Relaxed structures from a DFT study of randomly placed Rh vacancies in RhSi (Pnma); 3.0 per 100 lattice sites, or 6% of the Rh sites

They can include metastable forms, forms that only their symmetry keeps from distorting, and reference structures, such as a clean host or a free molecule. Many lattices were held, and may come from another functional. Learned potentials proposed many of the starting structures, and made any amorphous part.

A periodic cell (94 Rh and 100 Si atoms), relaxed in PBEsol with the lattice free:
194
Lattice="-5.5727 12.0261 0.01 -11.1128 -6.0038 -6.3452 -5.5893 -3.0038 12.7492" pbc="T T T"
Si -14.947 2.271 -5.996
Rh -11.092 -5.264 -5.078
Rh -11.095 -2.231 -5.07
Rh -13.875 -2.238 -4.448
Rh -13.893 0.784 -4.433
Rh -13.885 3.79 -4.39
Rh -13.896 6.761 -4.41
Si -12.123 -3.757 -3.516
Si -12.148 -0.723 -3.502
Si -12.154 2.287 -3.494
Si -17.713 5.27 -3.479
Si -12.172 8.255 -3.521
Si -12.22 5.273 -3.442
Si -10.051 6.744 -2.899
Si -10.019 -5.316 -2.768
Si -10.083 -2.235 -2.828
Si -15.65 0.771 -2.769
Si -10.085 0.782 -2.812
Si -10.088 3.786 -2.845
Si -15.57 3.812 -2.719
Rh -13.913 -3.747 -1.882
Rh -8.362 -3.749 -1.893
Rh -13.901 -0.75 -1.873
Rh -8.347 -0.74 -1.874
Rh -13.909 2.252 -1.87
Rh -8.352 2.306 -1.881
Rh -8.36 5.275 -1.943
Rh -8.388 8.225 -1.928
Rh -11.138 -3.763 -1.271
Rh -5.571 -0.756 -1.283
Rh -11.128 -0.734 -1.259
Rh -11.144 2.287 -1.264
Rh -5.575 2.289 -1.285
Rh -11.155 5.27 -1.263
Rh -5.592 5.281 -1.272
Rh -11.165 8.231 -1.278
Rh -16.701 2.281 -1.203
Rh -16.719 5.269 -1.237
Si -1.74 0.763 -0.375
Si -12.944 3.891 -0.4
Si -12.939 6.623 -0.412
Si -12.882 -5.244 -0.306
Si -7.303 -2.271 -0.337
Si -12.868 -2.235 -0.312
Si -12.894 0.77 -0.251
Si -7.309 0.772 -0.337
Si -18.455 3.763 -0.283
Si -7.308 3.785 -0.321
Si -7.331 6.752 -0.322
Si -7.315 9.748 -0.328
Si -9.376 -3.768 0.35
Si -3.804 -0.758 0.341
Si -3.804 2.271 0.337
Si -14.938 5.269 0.326
Si -3.822 5.284 0.348
Si -14.926 -3.727 0.372
Si -9.366 -0.757 0.362
Si -9.39 2.254 0.364
Si -9.393 5.259 0.375
Si -9.404 8.246 0.359
Si -14.87 -0.598 0.491
Si -14.891 2.135 0.478
Rh -11.122 -5.234 1.316
Rh -11.103 -2.256 1.301
Rh -5.542 -2.259 1.293
Rh -16.664 -2.222 1.31
Rh -16.669 0.738 1.336
Rh -11.123 0.723 1.318
Rh -5.534 0.763 1.288
Rh -11.14 3.732 1.287
Rh -16.688 3.759 1.337
Rh -5.546 3.77 1.306
Rh -11.133 6.747 1.288
Rh -5.557 6.778 1.318
Rh -5.552 9.769 1.309
Rh -8.318 -2.263 1.916
Rh -8.316 0.748 1.918
Rh -2.757 0.752 1.89
Rh -13.931 3.788 1.931
Rh -8.336 3.757 1.922
Rh -13.917 6.788 1.941
Rh -8.336 6.771 1.929
Rh -8.337 9.761 1.916
Rh -13.89 -5.227 1.974
Rh -13.865 -2.268 1.989
Rh -19.473 3.786 1.953
Si -17.789 -0.803 2.841
Si -12.281 2.18 2.787
Si -12.272 -0.757 2.888
Si -6.595 -0.749 2.852
Si -17.728 2.24 2.889
Si -6.598 2.262 2.859
Si -12.183 5.239 2.862
Si -17.737 5.283 2.888
Si -6.598 5.268 2.883
Si -12.171 8.246 2.862
Si -6.584 8.286 2.894
Si -12.235 -3.736 2.95
Si -4.542 -2.265 3.546
Si -10.117 -2.241 3.538
Si -10.127 0.753 3.546
Si -4.532 0.758 3.531
Si -10.142 3.723 3.538
Si -10.103 -5.246 3.562
Si -15.605 -5.147 3.606
Si -15.571 -2.201 3.589
Si -15.597 0.74 3.559
Si -15.689 3.759 3.572
Si -4.524 3.783 3.552
Si -10.116 6.735 3.556
Rh -13.955 2.253 4.426
Rh -13.944 -6.755 4.502
Rh -8.368 -3.74 4.492
Rh -2.827 -0.757 4.475
Rh -8.378 -0.74 4.483
Rh -19.518 2.215 4.501
Rh -8.371 2.255 4.473
Rh -8.374 5.249 4.479
Rh -13.945 5.265 4.498
Rh -8.384 8.258 4.499
Rh -16.717 -6.692 5.112
Rh -16.705 -3.686 5.112
Rh -11.189 -3.723 5.126
Rh -11.203 -0.763 5.113
Rh -16.699 -0.744 5.114
Rh -5.601 -0.742 5.098
Rh -16.713 2.228 5.143
Rh -11.169 2.242 5.115
Rh -5.582 2.263 5.096
Rh -11.154 5.229 5.127
Rh -16.734 5.285 5.132
Rh -5.574 5.27 5.135
Rh -11.163 8.257 5.118
Si -12.948 0.661 5.933
Si -12.924 -5.139 5.968
Si -12.904 -2.251 6.026
Si -7.328 -2.245 6.049
Si -18.469 3.753 6.034
Si -18.474 -2.221 6.062
Si -18.441 0.751 6.066
Si -7.332 0.775 6.053
Si -12.915 3.73 6.058
Si -7.326 3.761 6.081
Si -12.903 6.745 6.054
Si -7.339 6.745 6.058
Si -14.95 -6.741 6.736
Si -9.38 -3.759 6.746
Si -14.934 -3.694 6.672
Si -14.939 -0.779 6.678
Si -9.394 -0.725 6.735
Si -3.837 -0.735 6.73
Si -20.52 2.254 6.751
Si -14.905 2.369 6.818
Si -9.36 2.379 6.789
Si -14.943 5.148 6.814
Si -9.347 5.126 6.808
Si -9.404 8.249 6.755
Rh -11.137 0.789 7.645
Rh -11.125 -5.274 7.66
Rh -16.705 -2.221 7.676
Rh -11.1 -2.243 7.655
Rh -5.554 -2.238 7.668
Rh -16.686 0.777 7.688
Rh -5.553 0.805 7.663
Rh -16.69 3.743 7.669
Rh -11.148 3.755 7.673
Rh -11.138 6.712 7.676
Rh -13.911 -5.233 8.282
Rh -8.32 -2.237 8.296
Rh -13.919 0.726 8.261
Rh -8.339 0.773 8.282
Rh -13.92 6.756 8.294
Rh -8.368 6.752 8.291
Rh -13.906 -2.263 8.353
Si -12.168 -3.75 9.216
Si -12.173 -0.738 9.206
Si -6.587 -0.702 9.219
Si -12.262 2.295 9.166
Si -6.663 2.349 9.18
Si -12.27 5.192 9.19
Si -12.179 8.255 9.212
Si -10.124 -5.289 9.907
Si -10.101 -2.239 9.917
Si -4.564 -2.247 9.925
Si -10.139 0.805 9.88
Si -10.095 3.762 9.852
Si -10.157 6.718 9.9
Rh -8.381 -3.782 10.847
Rh -8.383 -0.7 10.845
Rh -8.413 2.301 10.798
Rh -8.421 5.248 10.809
Rh -11.198 5.234 11.481
Rh -11.181 8.24 11.467
Si -7.333 0.799 12.398

A periodic cell (94 Rh and 100 Si atoms), relaxed in PBEsol with the lattice free:
194
Lattice="11.1065 0.0009 6.3488 5.5855 -0.0004 -12.7535 0.0009 15.0324 0.0007" pbc="T T T"
Rh 5.583 0.802 -11.466
Rh 5.615 6.71 -11.458
Rh 5.591 9.755 -11.467
Rh 5.586 12.813 -11.476
Rh 5.569 3.742 -11.439
Rh 8.385 0.737 -10.859
Rh 8.38 6.781 -10.868
Rh 8.364 9.792 -10.857
Rh 8.363 12.765 -10.854
Si 10.023 2.309 -9.979
Si 10.035 5.21 -9.971
Si 4.476 14.351 -9.976
Si 4.453 2.258 -9.945
Si 4.485 5.211 -9.926
Si 4.56 8.245 -9.906
Si 10.105 8.27 -9.927
Si 4.559 11.277 -9.924
Si 10.107 11.275 -9.932
Si 10.107 14.278 -9.933
Si 6.577 0.79 -9.25
Si 6.62 3.766 -9.251
Si 6.6 6.72 -9.224
Si 6.617 9.742 -9.212
Si 6.588 12.804 -9.239
Rh 8.33 5.235 -8.367
Rh 8.299 2.271 -8.339
Rh 8.352 8.224 -8.295
Rh 8.335 11.276 -8.286
Rh 8.326 14.308 -8.294
Rh 11.076 2.265 -7.67
Rh 11.118 5.238 -7.655
Rh 11.125 8.239 -7.682
Rh 5.568 11.279 -7.673
Rh 11.113 11.279 -7.682
Rh 5.544 14.31 -7.678
Rh 11.118 14.312 -7.672
Rh 5.535 2.269 -7.639
Rh 5.553 5.252 -7.62
Rh 5.566 8.231 -7.647
Si 3.816 0.756 -6.715
Si 9.374 0.766 -6.735
Si 14.916 0.811 -6.677
Si 14.919 3.714 -6.712
Si 3.824 3.764 -6.711
Si 9.35 3.774 -6.736
Si 9.368 6.723 -6.673
Si 14.95 6.737 -6.728
Si 3.817 6.759 -6.721
Si 9.379 9.747 -6.747
Si 3.846 9.769 -6.729
Si 14.931 9.766 -6.746
Si 3.839 12.776 -6.732
Si 9.395 12.787 -6.747
Si 14.923 12.81 -6.74
Si 12.884 8.248 -6.054
Si 7.305 14.28 -6.053
Si 12.881 2.246 -6.043
Si 7.304 2.27 -6.034
Si 12.926 5.137 -5.97
Si 7.369 8.135 -5.955
Si 7.337 11.271 -6.044
Si 12.87 11.281 -6.05
Si 12.918 14.414 -5.966
Si 7.37 5.412 -5.935
Rh 5.58 0.727 -5.084
Rh 11.177 0.778 -5.12
Rh 11.183 3.74 -5.12
Rh 5.592 3.786 -5.077
Rh 11.151 6.743 -5.109
Rh 5.591 6.797 -5.085
Rh 5.611 9.765 -5.101
Rh 11.142 9.757 -5.122
Rh 5.604 12.754 -5.107
Rh 11.155 12.797 -5.115
Rh 2.81 0.724 -4.469
Rh 8.357 0.733 -4.485
Rh 8.366 3.742 -4.484
Rh 2.809 3.772 -4.475
Rh 2.788 6.791 -4.471
Rh 13.941 6.763 -4.491
Rh 8.381 9.801 -4.47
Rh 13.925 9.765 -4.504
Rh 8.387 12.783 -4.461
Rh 13.924 12.777 -4.5
Rh 2.825 9.777 -4.43
Rh 2.829 12.756 -4.427
Si 10.033 5.294 -3.608
Si 10.02 8.212 -3.612
Si 10.109 14.293 -3.55
Si 4.544 2.258 -3.54
Si 10.1 2.256 -3.544
Si 4.533 5.292 -3.525
Si 4.553 8.297 -3.513
Si 4.515 11.26 -3.499
Si 10.056 11.276 -3.517
Si 4.562 14.234 -3.521
Si 12.229 0.776 -2.939
Si 6.591 3.783 -2.852
Si 12.207 3.752 -2.94
Si 12.141 6.749 -2.881
Si 6.658 6.783 -2.904
Si 12.136 9.757 -2.884
Si 12.159 12.791 -2.875
Si 6.591 0.738 -2.836
Si 6.684 9.806 -2.823
Si 6.687 12.707 -2.815
Rh 13.874 2.263 -1.991
Rh 13.869 5.231 -1.964
Rh 8.324 5.267 -1.963
Rh 13.881 14.316 -1.971
Rh 2.791 2.274 -1.907
Rh 8.329 2.279 -1.914
Rh 2.777 5.252 -1.905
Rh 8.326 8.238 -1.95
Rh 2.763 8.251 -1.9
Rh 13.88 8.263 -1.929
Rh 13.894 11.276 -1.937
Rh 2.775 14.295 -1.9
Rh 8.333 14.285 -1.915
Rh 5.56 2.261 -1.294
Rh 11.114 2.258 -1.306
Rh 11.103 5.244 -1.309
Rh 5.555 5.294 -1.287
Rh 5.543 8.295 -1.294
Rh 11.091 8.263 -1.323
Rh 5.554 11.258 -1.313
Rh 11.095 11.277 -1.316
Rh 5.547 14.229 -1.3
Rh 11.107 14.299 -1.32
Si 9.333 9.893 -0.455
Si 9.383 0.745 -0.368
Si 9.393 3.764 -0.364
Si 9.375 6.768 -0.37
Si 3.765 9.883 -0.43
Si 3.766 12.649 -0.433
Si 9.339 12.659 -0.444
Si 3.811 0.755 -0.347
Si 3.81 3.77 -0.311
Si 3.81 6.764 -0.341
Si 7.322 2.254 0.328
Si 12.87 2.251 0.334
Si 7.319 5.282 0.321
Si 12.859 5.268 0.323
Si 1.75 8.27 0.339
Si 7.31 8.281 0.324
Si 12.849 8.278 0.308
Si 1.738 11.28 0.313
Si 7.331 11.269 0.311
Si 12.888 11.275 0.321
Si 1.758 14.283 0.335
Si 7.311 14.255 0.319
Si 12.861 14.271 0.318
Si 1.807 2.389 0.434
Si 1.793 5.124 0.437
Rh 5.561 9.776 1.249
Rh 11.14 9.79 1.239
Rh 5.561 12.769 1.248
Rh 11.141 12.77 1.245
Rh 11.14 0.734 1.274
Rh 5.581 0.765 1.261
Rh 5.565 3.761 1.274
Rh 11.144 3.755 1.278
Rh 5.577 6.753 1.274
Rh 11.125 6.78 1.274
Rh 8.362 0.727 1.867
Rh 8.366 3.776 1.866
Rh 8.36 6.776 1.888
Rh 8.351 9.768 1.909
Rh 8.352 12.778 1.908
Si 10.096 2.247 2.834
Si 10.091 5.264 2.847
Si 10.103 8.304 2.827
Si 10.094 11.276 2.822
Si 10.098 14.252 2.839
Si 6.565 0.787 3.505
Si 12.154 0.761 3.531
Si 6.572 3.753 3.51
Si 12.151 3.755 3.529
Si 6.569 6.723 3.518
Si 12.14 6.754 3.533
Si 6.578 9.76 3.513
Si 6.583 12.802 3.519
Si 12.217 9.825 3.557
Si 12.218 12.736 3.562
Rh 8.309 2.261 4.379
Rh 8.316 5.242 4.456
Rh 8.315 8.238 4.46
Rh 8.304 11.288 4.461
Rh 8.318 14.327 4.464
Rh 11.115 2.262 5.11
Rh 11.103 5.242 5.105
Rh 11.093 8.282 5.072
Rh 11.101 11.281 5.066
Rh 11.098 14.281 5.077

A periodic cell (94 Rh and 100 Si atoms), relaxed in PBEsol with the lattice free:
194
Lattice="5.5748 -9.0155 -6.3735 -11.1288 -9.017 0.0205 -5.5396 6.0101 -12.7164" pbc="T T T"
Rh -11.073 -11.27 -17.798
Rh -5.496 -8.287 -17.78
Rh -5.5 -5.29 -17.781
Rh -8.303 -8.282 -17.168
Rh -2.725 -5.258 -17.184
Rh -2.727 -2.233 -17.198
Rh -8.291 -11.257 -17.134
Si -12.12 -9.785 -16.221
Si -6.569 -9.782 -16.2
Si -6.564 -6.788 -16.222
Si -6.556 -3.765 -16.249
Si -0.985 -3.76 -16.25
Si -4.451 -8.292 -15.586
Si -9.999 -11.343 -15.481
Si -10.075 -8.291 -15.542
Si -10.076 -5.272 -15.548
Si -4.504 -5.283 -15.547
Si -4.495 -2.243 -15.547
Si -4.486 0.744 -15.545
Rh -2.786 -6.779 -14.652
Rh -8.351 -9.764 -14.597
Rh -13.88 -6.784 -14.573
Rh -8.339 -6.769 -14.594
Rh -2.788 -3.756 -14.628
Rh -8.338 -3.748 -14.613
Rh -2.755 -0.779 -14.618
Rh -8.33 -0.743 -14.638
Rh -5.558 -9.782 -13.974
Rh -11.112 -6.786 -13.983
Rh -5.559 -6.8 -13.979
Rh -0.004 -6.75 -13.993
Rh -11.118 -3.754 -13.993
Rh -5.565 -3.76 -13.995
Rh -0.01 -3.763 -13.975
Rh -5.538 -0.739 -13.968
Rh -5.528 2.235 -13.963
Rh -11.123 -9.815 -13.935
Si -7.358 -11.409 -13.148
Si -1.737 -8.275 -13.058
Si -7.293 -5.266 -13.055
Si -1.729 -5.25 -13.053
Si -7.296 -2.23 -13.059
Si -12.857 -8.299 -12.989
Si -7.302 -8.312 -13.027
Si -12.858 -5.265 -13.032
Si -1.68 -2.256 -12.994
Si -12.845 -2.245 -13.045
Si -7.302 0.752 -13.026
Si -7.278 3.728 -13.039
Si -3.798 -6.784 -12.361
Si 1.774 -6.734 -12.386
Si -9.356 -3.753 -12.362
Si -3.802 -3.738 -12.385
Si -9.417 -12.72 -12.336
Si -9.426 -9.854 -12.307
Si -3.746 -9.911 -12.285
Si -9.352 -6.781 -12.348
Si -14.911 -3.76 -12.344
Si -9.299 -0.62 -12.287
Si -3.737 -0.639 -12.288
Si -9.297 2.113 -12.273
Si -3.734 2.145 -12.272
Rh -5.524 -11.297 -11.456
Rh -5.515 -8.317 -11.424
Rh 0.042 -8.291 -11.437
Rh -11.108 -8.249 -11.42
Rh -5.528 -5.258 -11.431
Rh 0.038 -5.26 -11.437
Rh -11.089 -5.233 -11.426
Rh -11.08 -2.238 -11.418
Rh -5.535 -2.201 -11.436
Rh -5.515 0.766 -11.41
Rh -5.507 3.727 -11.417
Rh -8.32 -14.224 -10.762
Rh -8.333 -11.281 -10.753
Rh -8.306 -8.317 -10.797
Rh -2.739 -8.261 -10.815
Rh -8.305 -5.284 -10.815
Rh -2.741 -5.25 -10.842
Rh -13.863 -5.211 -10.759
Rh -8.311 -2.252 -10.83
Rh -2.738 -2.275 -10.824
Si -0.953 -3.623 -9.967
Si -0.997 -0.866 -10.019
Si -6.59 -15.725 -9.904
Si -6.579 -9.824 -9.865
Si -1.076 -9.823 -9.938
Si -12.22 -6.797 -9.916
Si -6.575 -6.787 -9.888
Si -0.992 -6.743 -9.893
Si -6.57 -3.735 -9.89
Si -6.646 -0.684 -9.912
Si -6.613 2.227 -9.885
Si -6.639 -12.76 -9.821
Si -12.189 -3.746 -9.812
Si -4.461 -11.291 -9.271
Si -4.522 -14.24 -9.232
Si -10.056 -11.297 -9.185
Si -10.111 -8.267 -9.189
Si -4.519 -8.299 -9.189
Si 1.034 -8.28 -9.203
Si -10.093 -5.242 -9.188
Si -4.511 -5.245 -9.195
Si 1.104 -5.186 -9.167
Si -10.076 -2.249 -9.18
Si -4.543 -2.207 -9.206
Si -4.463 0.761 -9.229
Si -4.453 3.791 -9.142
Rh -2.777 -12.768 -8.308
Rh -2.79 -9.806 -8.304
Rh -2.783 -6.767 -8.272
Rh 2.773 -6.772 -8.273
Rh -8.358 -6.729 -8.251
Rh -8.327 -3.725 -8.274
Rh -2.788 -3.725 -8.299
Rh -2.782 -0.752 -8.335
Rh -8.345 -0.738 -8.308
Rh -2.798 2.236 -8.286
Rh -8.353 -9.762 -8.241
Rh -5.584 -15.737 -7.663
Rh -0.002 -6.74 -7.654
Rh -5.572 -12.766 -7.64
Rh -11.13 -9.785 -7.622
Rh -5.577 -9.811 -7.641
Rh -0.007 -9.779 -7.635
Rh -5.569 -6.767 -7.645
Rh -11.156 -6.746 -7.639
Rh -11.137 -3.75 -7.615
Rh -5.562 -3.73 -7.64
Rh 0.01 -3.745 -7.633
Rh -5.567 -0.723 -7.622
Si -7.353 -14.133 -6.788
Si -7.359 -11.414 -6.785
Si -12.936 -5.099 -6.775
Si -1.737 -14.27 -6.699
Si -1.736 -11.287 -6.701
Si -7.31 -8.272 -6.707
Si -1.731 -8.27 -6.719
Si 3.826 -8.254 -6.725
Si -7.307 -5.228 -6.703
Si -1.739 -5.24 -6.733
Si -1.734 -2.241 -6.718
Si -1.741 0.755 -6.729
Si -7.311 -2.231 -6.65
Si 1.785 -3.753 -6.087
Si -3.825 -15.774 -6.026
Si -3.803 -12.78 -6.007
Si -9.369 -9.79 -6.013
Si -3.812 -9.792 -6.016
Si 1.766 -9.781 -6.018
Si -3.802 -6.762 -6.025
Si -9.386 -6.744 -6.015
Si 1.772 -6.739 -6.038
Si -3.783 -3.742 -6.045
Si -3.791 -0.734 -6.033
Si -9.319 -3.625 -5.921
Rh -5.553 -14.291 -5.086
Rh -5.545 -11.289 -5.093
Rh -5.541 -8.26 -5.078
Rh 0.03 -8.254 -5.079
Rh -11.107 -8.241 -5.07
Rh 0.019 -5.26 -5.082
Rh -11.108 -5.211 -5.094
Rh -5.535 -5.238 -5.079
Rh -5.539 -2.267 -5.07
Rh 0.025 -2.263 -5.073
Rh -8.323 -8.285 -4.459
Rh -2.757 -8.274 -4.476
Rh -8.315 -5.267 -4.464
Rh 2.796 -5.251 -4.458
Rh -2.758 -5.25 -4.483
Rh -2.745 -2.242 -4.473
Rh -2.751 0.768 -4.462
Rh -8.334 -11.279 -4.425
Rh -2.752 -11.287 -4.447
Si -6.652 -3.707 -3.559
Si -6.596 -12.786 -3.515
Si -6.595 -9.782 -3.529
Si -6.587 -6.752 -3.518
Si -1.021 -6.753 -3.515
Si -1.015 -3.759 -3.507
Si -1.018 -0.744 -3.528
Si -4.527 -8.25 -2.826
Si -10.103 -8.25 -2.82
Si -4.537 -5.238 -2.836
Si -4.529 -2.273 -2.831
Si 1.046 -2.272 -2.82
Rh -8.36 -9.758 -1.875
Rh -8.367 -6.744 -1.893
Rh -2.783 -3.761 -1.913
Rh -2.795 -0.782 -1.89
Rh -5.574 -6.742 -1.259
Rh -0.011 -0.75 -1.278
Rh -5.569 -3.765 -1.243
